Relaxed crystal structures

KNiCl3 (I4/mcm), relaxed in r2SCAN+U+rVV10:
{"group": "I4/mcm", "cell": {"a": 6.681, "c": 9.795}, "sites": [["K", "4b", 0, 0.5, 0.25], ["Ni", "4c", 0, 0, 0], ["Cl", "4a", 0, 0, 0.25], ["Cl", "8h", 0.2071, 0.7071, 0]]}

NiInCl3 (Pm-3m), relaxed in r2SCAN+U+rVV10:
{"group": "Pm-3m", "cell": {"a": 4.801}, "sites": [["In", "1b", 0.5, 0.5, 0.5], ["Ni", "1a", 0, 0, 0], ["Cl", "3d", 0.5, 0, 0]]}

TlNiCl3 (R-3m), relaxed in r2SCAN+U+rVV10:
{"group": "R-3m", "cell": {"a": 6.807, "c": 25.774}, "sites": [["Tl", "3a", 0, 0, 0], ["Tl", "6c", 0, 0, 0.2255], ["Ni", "3b", 0, 0, 0.5], ["Ni", "6c", 0, 0, 0.387], ["Cl", "9e", 0.5, 0, 0], ["Cl", "18h", 0.1721, 0.8279, 0.1099]]}
